Relaxed structures from a DFT study of Mg on Ga's site at the perfect basal screw dislocation in GaN (P63mc)

They can include metastable forms and reference structures, such as a clean host or a free molecule. Learned potentials proposed many of the starting structures, and made any amorphous part.

The defect in the dipole's cell (Ga287MgN288, charge -1), relaxed in r2SCAN:
576
Lattice="16.6421 -15.5336 1.5917 16.5744 15.5336 -1.592 0 0 12.7345" pbc="T T T"
N 23.275 7.444 -0.686
Ga 10.37 8.082 -0.626
N 12.201 7.451 -0.474
Ga 21.431 8.089 -0.515
N 21.439 10.045 -0.495
Ga 12.216 10.662 -0.487
N 21.429 4.877 -0.407
Ga 12.224 5.503 -0.418
N 17.829 7.433 -0.411
Mg 15.898 8.076 -0.4
N 15.901 10.121 -0.401
Ga 17.724 10.68 -0.396
N 15.905 4.874 -0.315
Ga 17.752 5.527 -0.328
N 17.746 12.646 -0.321
Ga 15.896 13.249 -0.298
N 12.202 2.255 -0.185
Ga 21.399 2.929 -0.246
N 17.722 2.273 -0.136
Ga 15.892 2.933 -0.147
N 15.928 -0.322 0.137
Ga 17.754 0.332 0.112
N 21.445 -0.321 0.203
Ga 12.241 0.317 0.181
N 3.861 2.276 0.209
Ga 29.743 2.909 0.195
N 17.768 -2.905 0.324
Ga 15.929 -2.268 0.3
Ga 23.25 0.351 0.275
N 25.999 2.248 0.35
N 12.247 -2.92 0.39
Ga 21.461 -2.271 0.419
N 10.43 -0.326 0.379
Ga 10.414 -2.269 0.533
N 23.297 -2.894 0.629
Ga 7.612 2.904 0.563
N 7.611 4.853 0.612
Ga 26.05 5.49 0.629
N 10.406 -5.5 0.654
Ga 23.308 -4.849 0.656
N 27.009 -5.498 0.941
Ga 6.699 -4.849 0.939
Ga 24.203 8.085 0.885
N 6.694 -2.893 0.965
Ga 24.215 2.905 1.032
N 24.221 4.853 0.983
Ga 9.445 5.492 0.965
N 9.425 7.444 0.951
Ga 27.023 -2.271 1.062
N 20.525 7.464 1.103
Ga 13.144 8.079 1.136
N 13.133 10.036 1.113
Ga 20.502 10.677 1.114
N 28.852 -2.917 1.204
Ga 4.854 -2.272 1.175
N 27.035 -0.324 1.217
N 9.393 2.246 1.243
N 13.138 4.848 1.198
Ga 20.498 5.519 1.188
Ga 18.667 8.089 1.163
N 18.67 10.049 1.187
Ga 14.984 10.674 1.178
Ga 6.646 0.35 1.318
N 18.669 4.864 1.277
Ga 14.976 5.519 1.273
N 14.929 7.425 1.269
N 14.969 12.639 1.287
Ga 18.66 13.267 1.277
N 4.84 -0.318 1.39
Ga 28.847 0.316 1.413
N 20.469 2.272 1.386
Ga 13.136 2.912 1.397
Ga 18.644 2.924 1.433
N 32.536 -0.32 1.457
Ga 1.147 0.322 1.481
N 14.969 2.268 1.46
N 15.001 -13.265 1.724
N 18.685 -0.318 1.729
Ga 15.001 0.325 1.71
Ga 20.508 0.34 1.745
Ga 18.679 -12.615 1.753
N 13.176 -0.325 1.789
N 28.81 2.264 1.777
Ga 4.795 2.926 1.84
N 18.698 -10.662 1.912
Ga 15.015 -10.033 1.921
N 15.009 -2.912 1.907
Ga 18.691 -2.266 1.908
Ga 26.984 2.906 1.944
N 13.18 -10.675 1.987
Ga 20.535 -10.022 1.999
N 15.009 -8.082 1.993
Ga 18.694 -7.44 2.009
N 18.697 -5.49 2
Ga 15.009 -4.859 1.994
N 20.529 -2.903 2.012
Ga 13.171 -2.272 1.955
N 24.293 -0.312 2.02
Ga 9.447 0.32 1.961
N 6.591 2.243 2.026
N 20.532 -8.073 2.095
Ga 13.168 -7.449 2.062
N 13.172 -5.5 2.076
Ga 20.538 -4.854 2.073
N 9.468 -8.091 2.235
N 9.466 -2.907 2.167
Ga 24.248 -2.257 2.231
N 26.996 4.851 2.18
Ga 6.664 5.49 2.193
Ga 24.236 -7.448 2.301
N 24.239 -5.493 2.27
Ga 9.472 -4.857 2.259
N 7.637 -5.492 2.509
Ga 26.081 -4.858 2.519
Ga 7.641 -2.256 2.546
N 23.279 7.445 2.502
N 26.068 -2.905 2.612
N 10.384 4.85 2.598
Ga 23.27 5.492 2.585
Ga 10.359 8.084 2.56
N 12.183 7.451 2.719
Ga 21.439 8.095 2.673
N 21.441 10.048 2.691
Ga 12.212 10.665 2.694
N 3.927 -2.9 2.768
Ga 29.779 -2.274 2.823
N 7.689 -0.312 2.757
Ga 26.052 0.317 2.817
N 23.197 2.242 2.753
Ga 10.38 2.909 2.833
N 21.432 4.876 2.778
Ga 12.22 5.505 2.763
N 17.741 7.46 2.776
Ga 15.884 8.085 2.779
N 15.9 10.044 2.785
Ga 17.736 10.674 2.782
Ga 21.4 2.928 2.937
N 15.908 4.854 2.876
Ga 17.738 5.513 2.855
N 17.736 12.632 2.862
Ga 15.895 13.264 2.886
N 2.08 -0.312 3.049
N 29.78 -0.32 2.99
Ga 3.902 0.338 3.032
N 12.204 2.259 3.001
N 17.725 2.269 3.048
Ga 15.893 2.917 3.038
Ga 31.609 0.316 3.064
N 17.757 -13.26 3.322
Ga 15.926 -12.623 3.331
N 15.928 -0.32 3.321
Ga 17.756 0.329 3.296
N 21.444 -0.32 3.387
Ga 12.242 0.319 3.365
N 3.861 2.276 3.392
Ga 29.743 2.909 3.378
N 15.938 -10.671 3.499
Ga 17.774 -10.027 3.51
N 17.768 -2.905 3.508
Ga 15.929 -2.267 3.483
Ga 23.251 0.351 3.459
N 26 2.248 3.534
N 21.463 -10.657 3.592
Ga 12.253 -10.036 3.603
N 17.771 -8.077 3.593
Ga 15.931 -7.444 3.585
N 15.934 -5.494 3.587
Ga 17.772 -4.854 3.583
N 12.247 -2.92 3.574
Ga 21.461 -2.27 3.603
N 10.431 -0.325 3.562
N 12.242 -8.085 3.661
Ga 21.464 -7.442 3.702
N 21.467 -5.49 3.681
Ga 12.245 -4.866 3.673
Ga 10.414 -2.268 3.717
Ga 7.611 2.904 3.746
Ga 10.4 -7.451 3.813
N 10.406 -5.5 3.838
Ga 23.308 -4.848 3.839
N 23.296 -2.893 3.813
N 7.611 4.853 3.796
Ga 26.051 5.49 3.813
N 23.299 -8.09 3.872
N 27.007 -5.496 4.125
Ga 6.702 -4.847 4.123
N 6.694 -2.892 4.149
Ga 9.444 5.492 4.148
N 9.42 7.444 4.138
Ga 24.206 8.086 4.07
Ga 27.021 -2.271 4.245
Ga 24.216 2.904 4.216
N 24.223 4.853 4.167
N 20.505 7.463 4.276
Ga 13.136 8.083 4.305
N 13.136 10.035 4.294
Ga 20.504 10.679 4.297
N 28.85 -2.917 4.389
Ga 4.855 -2.272 4.359
N 27.035 -0.324 4.401
N 9.393 2.247 4.427
N 13.147 4.86 4.382
Ga 14.985 5.509 4.447
Ga 20.499 5.516 4.369
N 14.975 7.455 4.392
Ga 18.659 8.095 4.356
N 18.667 10.048 4.37
Ga 14.978 10.672 4.372
Ga 6.646 0.35 4.502
N 18.665 4.872 4.457
N 14.973 12.627 4.463
Ga 18.657 13.265 4.46
N 4.84 -0.318 4.574
N 32.537 -0.315 4.642
Ga 28.848 0.315 4.596
N 14.968 2.267 4.646
N 20.468 2.274 4.57
Ga 13.137 2.916 4.581
Ga 18.643 2.925 4.616
Ga 1.149 0.326 4.665
N 15.001 -13.265 4.908
Ga 18.679 -12.615 4.935
N 18.685 -0.318 4.914
Ga 15 0.324 4.895
Ga 20.508 0.341 4.929
N 13.176 -0.325 4.973
N 28.811 2.262 4.961
Ga 4.795 2.925 5.024
N 18.697 -10.662 5.096
Ga 15.015 -10.033 5.104
N 15.009 -2.911 5.091
Ga 13.171 -2.272 5.139
Ga 18.691 -2.266 5.092
Ga 9.447 0.321 5.145
Ga 26.985 2.906 5.127
N 13.181 -10.676 5.171
Ga 20.534 -10.022 5.182
N 15.009 -8.082 5.177
Ga 13.169 -7.449 5.245
Ga 18.694 -7.44 5.192
N 18.696 -5.49 5.183
Ga 15.009 -4.859 5.178
N 20.529 -2.902 5.195
N 24.293 -0.312 5.203
N 6.59 2.242 5.209
N 20.532 -8.073 5.279
N 13.173 -5.5 5.259
Ga 20.537 -4.854 5.256
N 9.47 -8.091 5.42
Ga 9.473 -4.856 5.443
N 9.466 -2.906 5.351
Ga 24.247 -2.256 5.415
N 26.997 4.85 5.364
Ga 6.663 5.49 5.377
Ga 24.232 -7.448 5.486
N 24.238 -5.492 5.454
N 7.638 -5.492 5.693
Ga 26.079 -4.857 5.703
Ga 7.642 -2.256 5.731
N 23.272 7.445 5.681
Ga 10.364 8.083 5.74
N 26.067 -2.905 5.796
N 10.387 4.851 5.781
Ga 23.27 5.491 5.768
N 7.689 -0.312 5.941
N 23.196 2.243 5.937
Ga 12.222 5.503 5.95
N 12.201 7.451 5.892
Ga 21.431 8.093 5.852
N 21.439 10.047 5.872
Ga 12.212 10.665 5.88
N 3.924 -2.9 5.95
Ga 29.779 -2.275 6.005
Ga 26.052 0.318 6.001
Ga 10.38 2.909 6.016
N 21.431 4.877 5.96
Ga 17.739 5.512 6.042
N 17.742 7.461 5.959
Ga 15.898 8.094 5.968
N 15.901 10.046 5.966
Ga 17.739 10.679 5.971
N 17.736 12.633 6.045
Ga 21.4 2.929 6.121
N 15.905 4.863 6.054
Ga 15.895 13.263 6.069
N 2.079 -0.315 6.231
N 29.783 -0.323 6.173
Ga 3.902 0.337 6.215
Ga 31.608 0.319 6.249
N 12.204 2.262 6.183
N 17.723 2.273 6.231
Ga 15.891 2.919 6.222
N 17.758 -13.258 6.506
Ga 15.925 -12.622 6.514
N 15.928 -0.321 6.505
Ga 12.242 0.32 6.549
Ga 17.756 0.33 6.48
N 21.444 -0.32 6.57
Ga 23.251 0.351 6.643
N 3.861 2.275 6.576
Ga 29.743 2.91 6.562
N 15.938 -10.67 6.683
Ga 17.774 -10.027 6.693
N 17.768 -2.905 6.692
Ga 15.93 -2.267 6.667
N 10.431 -0.324 6.746
N 25.999 2.248 6.717
N 21.462 -10.657 6.776
Ga 12.253 -10.036 6.786
N 12.243 -8.085 6.844
N 17.771 -8.077 6.777
Ga 15.931 -7.444 6.768
N 15.934 -5.494 6.771
Ga 17.772 -4.854 6.766
N 12.247 -2.92 6.758
Ga 21.461 -2.27 6.787
Ga 21.463 -7.442 6.886
N 21.467 -5.49 6.865
Ga 12.245 -4.866 6.857
Ga 10.415 -2.268 6.901
Ga 7.611 2.904 6.93
Ga 10.402 -7.451 6.997
N 10.407 -5.499 7.021
Ga 23.307 -4.848 7.023
N 23.296 -2.893 6.997
N 7.611 4.853 6.978
Ga 26.051 5.489 6.996
N 23.296 -8.09 7.056
N 27.009 -5.498 7.308
Ga 6.701 -4.848 7.306
N 6.693 -2.892 7.332
N 24.222 4.853 7.349
Ga 9.444 5.492 7.332
N 9.421 7.443 7.315
Ga 24.204 8.086 7.251
Ga 27.021 -2.27 7.428
Ga 24.216 2.904 7.4
Ga 4.854 -2.272 7.542
N 14.974 7.455 7.544
N 20.504 7.463 7.457
Ga 13.135 8.083 7.492
Ga 18.658 8.095 7.549
N 13.136 10.036 7.477
Ga 20.503 10.679 7.481
N 28.851 -2.918 7.571
N 27.036 -0.324 7.584
N 9.393 2.247 7.61
N 13.147 4.86 7.566
N 18.666 4.872 7.639
Ga 14.985 5.51 7.634
Ga 20.499 5.515 7.554
N 18.666 10.048 7.553
Ga 14.977 10.672 7.562
N 14.973 12.627 7.644
Ga 18.657 13.264 7.646
Ga 6.646 0.35 7.685
N 4.84 -0.319 7.758
N 32.536 -0.317 7.824
Ga 1.148 0.325 7.848
Ga 28.848 0.315 7.78
N 14.967 2.266 7.828
N 20.467 2.274 7.753
Ga 13.137 2.916 7.766
Ga 18.643 2.926 7.802
N 15.001 -13.263 8.092
Ga 18.679 -12.614 8.12
N 18.685 -0.319 8.097
Ga 15 0.323 8.079
Ga 20.508 0.341 8.113
N 28.811 2.262 8.144
N 13.176 -0.326 8.155
Ga 4.795 2.925 8.208
N 18.697 -10.662 8.279
Ga 15.015 -10.033 8.288
N 15.009 -2.911 8.275
Ga 13.171 -2.272 8.323
Ga 18.691 -2.266 8.275
Ga 9.447 0.321 8.329
Ga 26.984 2.906 8.311
N 13.181 -10.675 8.355
Ga 20.534 -10.022 8.366
N 15.009 -8.082 8.361
Ga 13.169 -7.449 8.429
Ga 18.694 -7.439 8.376
N 13.173 -5.5 8.443
N 18.696 -5.489 8.367
Ga 15.01 -4.859 8.361
Ga 20.537 -4.854 8.44
N 20.529 -2.903 8.379
N 24.293 -0.312 8.387
N 6.59 2.242 8.393
N 20.532 -8.073 8.463
N 9.466 -2.906 8.534
N 26.996 4.85 8.548
N 9.468 -8.091 8.601
N 24.238 -5.492 8.636
Ga 9.473 -4.857 8.626
Ga 24.247 -2.256 8.598
Ga 6.664 5.49 8.56
Ga 24.233 -7.448 8.668
N 7.638 -5.492 8.875
Ga 26.08 -4.857 8.886
Ga 7.642 -2.256 8.914
N 23.277 7.444 8.862
Ga 10.359 8.084 8.921
N 26.068 -2.905 8.978
N 10.385 4.849 8.963
Ga 23.27 5.491 8.951
Ga 21.437 8.093 9.032
N 3.924 -2.9 9.134
N 7.689 -0.312 9.124
N 23.196 2.242 9.12
N 21.432 4.876 9.142
Ga 12.221 5.505 9.136
N 12.184 7.451 9.064
N 17.74 7.46 9.142
N 15.899 10.044 9.147
N 21.441 10.047 9.054
Ga 12.212 10.666 9.066
Ga 29.778 -2.275 9.19
Ga 26.052 0.318 9.185
Ga 10.38 2.909 9.2
N 15.908 4.854 9.231
Ga 17.738 5.513 9.228
Ga 15.883 8.085 9.157
Ga 17.736 10.674 9.159
N 17.735 12.633 9.229
Ga 21.4 2.928 9.305
Ga 15.895 13.265 9.253
N 2.079 -0.315 9.414
N 29.783 -0.322 9.357
Ga 3.902 0.338 9.399
Ga 31.608 0.32 9.433
N 12.203 2.258 9.365
N 17.723 2.268 9.413
Ga 15.892 2.917 9.406
N 17.757 -13.259 9.689
Ga 15.926 -12.621 9.698
N 15.927 -0.321 9.688
Ga 12.242 0.318 9.732
Ga 17.755 0.328 9.663
Ga 29.742 2.91 9.746
N 21.445 -0.321 9.753
Ga 23.251 0.351 9.826
N 3.861 2.275 9.759
N 15.938 -10.669 9.867
Ga 17.774 -10.027 9.877
N 12.247 -2.92 9.941
N 17.768 -2.905 9.875
Ga 15.929 -2.267 9.851
N 10.431 -0.325 9.93
N 25.999 2.248 9.9
N 21.463 -10.657 9.959
Ga 12.253 -10.035 9.97
N 12.241 -8.085 10.028
N 17.771 -8.076 9.961
Ga 15.931 -7.444 9.952
N 15.934 -5.494 9.955
N 21.467 -5.49 10.048
Ga 12.244 -4.866 10.04
Ga 17.772 -4.854 9.95
Ga 21.461 -2.271 9.97
Ga 21.465 -7.442 10.069
Ga 10.414 -2.268 10.084
Ga 7.612 2.904 10.114
N 23.299 -8.09 10.24
Ga 10.4 -7.451 10.18
N 10.406 -5.5 10.205
Ga 23.308 -4.848 10.207
N 23.297 -2.893 10.18
N 7.611 4.853 10.162
Ga 26.05 5.49 10.18
Ga 24.202 8.085 10.435
N 27.007 -5.496 10.49
Ga 6.701 -4.848 10.489
N 6.694 -2.892 10.515
N 24.221 4.853 10.533
Ga 9.445 5.492 10.516
N 9.425 7.444 10.502
Ga 27.02 -2.27 10.612
Ga 24.215 2.904 10.583
N 20.522 7.462 10.63
Ga 4.855 -2.272 10.726
N 13.139 4.849 10.748
Ga 20.497 5.517 10.735
N 14.926 7.427 10.667
Ga 13.14 8.08 10.665
Ga 18.667 8.088 10.74
N 13.133 10.038 10.658
N 18.67 10.048 10.736
Ga 20.501 10.677 10.665
N 28.849 -2.916 10.753
N 27.035 -0.324 10.767
N 9.393 2.247 10.794
N 18.669 4.86 10.815
Ga 14.976 5.522 10.804
Ga 14.983 10.674 10.756
N 14.967 12.641 10.82
Ga 18.659 13.267 10.829
N 4.84 -0.318 10.941
Ga 6.646 0.351 10.869
N 20.469 2.271 10.937
Ga 13.136 2.913 10.949
N 32.538 -0.313 11.005
Ga 1.149 0.327 11.031
Ga 28.848 0.316 10.964
N 14.968 2.268 11.013
Ga 18.643 2.922 10.983
N 15.001 -13.262 11.275
Ga 18.68 -12.613 11.303
N 13.177 -0.326 11.339
N 18.685 -0.318 11.281
Ga 15.001 0.326 11.263
Ga 20.508 0.34 11.296
N 28.81 2.263 11.327
Ga 4.795 2.926 11.391
N 13.18 -10.675 11.538
N 18.698 -10.661 11.463
Ga 15.015 -10.033 11.472
Ga 20.535 -10.022 11.55
N 15.009 -8.082 11.544
Ga 15.009 -4.86 11.545
N 15.009 -2.912 11.458
Ga 13.171 -2.272 11.506
Ga 18.691 -2.266 11.459
Ga 9.447 0.32 11.512
Ga 26.984 2.906 11.495
N 20.533 -8.073 11.646
Ga 13.168 -7.449 11.613
Ga 18.694 -7.44 11.56
N 13.172 -5.5 11.627
N 18.697 -5.49 11.551
Ga 20.538 -4.855 11.624
N 20.529 -2.903 11.563
N 24.293 -0.312 11.57
N 6.591 2.243 11.576
N 9.465 -2.907 11.717
N 26.996 4.851 11.731
Ga 6.664 5.49 11.744
N 9.467 -8.091 11.786
N 24.239 -5.493 11.821
Ga 9.472 -4.857 11.81
Ga 24.248 -2.257 11.783
Ga 24.235 -7.448 11.853
N 7.637 -5.493 12.059
Ga 26.081 -4.858 12.071
Ga 7.641 -2.256 12.098
N 10.385 4.85 12.148
Ga 23.268 5.491 12.135
N 26.068 -2.905 12.162
N 3.926 -2.9 12.316
N 7.689 -0.312 12.308
N 23.196 2.243 12.304
Ga 29.777 -2.273 12.372
Ga 26.052 0.317 12.368
Ga 10.381 2.909 12.383
N 29.78 -0.319 12.541
N 2.08 -0.311 12.596
Ga 3.902 0.339 12.582
Ga 31.609 0.315 12.618
N 17.758 -13.257 12.872
Ga 15.925 -12.622 12.882
N 15.938 -10.67 13.05
N 21.463 -10.657 13.143
Ga 17.774 -10.027 13.061
N 17.771 -8.077 13.145
Ga 15.931 -7.444 13.136
N 15.934 -5.495 13.138
Ga 17.772 -4.854 13.134
Ga 12.253 -10.036 13.154
N 12.241 -8.085 13.211
N 21.467 -5.49 13.232
Ga 12.244 -4.866 13.224
Ga 21.465 -7.442 13.253
N 23.299 -8.09 13.423
Ga 10.4 -7.451 13.364
